Relaxed point defects in Re9Si10Al8 (I4mm)

Each is one defect in a periodic cell, named by the atoms that it adds and removes. Nearby atoms may have rearranged, and its site needn't be the most stable one. Unless it was free, the lattice is the bulk crystal's, which may come from another functional.

One interstitial H atom (Al16HRe18Si20), relaxed in PBEsol with the lattice free:
55
Lattice="-0.0002 -0.0004 -7.9732 -9.5237 0.0002 -0.0003 -0.0002 9.5435 0.0005" pbc="T T T"
Re -0.015 0.009 -7.953
Si -4.764 1.613 -6.79
Si -1.609 1.61 -6.768
Si -7.933 4.817 -6.769
Si -1.612 4.791 -6.79
Si -7.937 7.961 -6.764
Si -4.758 7.958 -6.788
Si -1.614 7.962 -6.764
Si -7.937 1.586 -6.746
Si -4.763 4.792 -6.747
Al -6.325 0.012 -5.415
Al -3.206 0.022 -5.416
Si -0.013 0.014 -5.392
Al -6.356 3.198 -5.404
Al -3.183 3.198 -5.405
Al -0.007 3.221 -5.416
Al -6.348 6.382 -5.402
Al -3.183 6.373 -5.403
Al -0.016 6.358 -5.415
Re -7.971 1.576 -4.053
Re -1.569 1.581 -4.058
Re -7.972 7.996 -4.059
Re -1.577 7.997 -4.057
Re -4.767 1.613 -4.023
Re -7.939 4.791 -4.019
Re -4.767 4.787 -3.975
Re -1.602 4.786 -4.023
Re -4.76 7.964 -4.022
Si -6.342 0 -2.825
Si -3.172 0.022 -2.807
Si -6.361 3.189 -2.792
Si -3.175 3.19 -2.783
Si -0.01 3.189 -2.814
Si -6.339 6.402 -2.8
Si -3.174 6.381 -2.784
Si -0.035 6.406 -2.826
Si -0.034 9.542 -2.784
Al -7.948 1.454 -1.451
Al -7.972 4.941 -1.461
Al -4.769 1.581 -1.432
Al -1.595 1.605 -1.42
Si -4.765 4.791 -1.409
Al -1.572 4.79 -1.431
Al -7.945 7.97 -1.42
Al -4.758 7.993 -1.426
Al -1.606 7.97 -1.413
H -7.94 3.2 -0.883
Re -6.319 3.227 -0.073
Re -3.21 3.225 -0.07
Re -3.208 6.35 -0.066
Re -6.322 6.357 -0.062
Re -6.354 0.009 -0.028
Re -3.177 0.019 -0.032
Re -0.011 3.194 -0.041
Re -0.017 6.391 -0.026
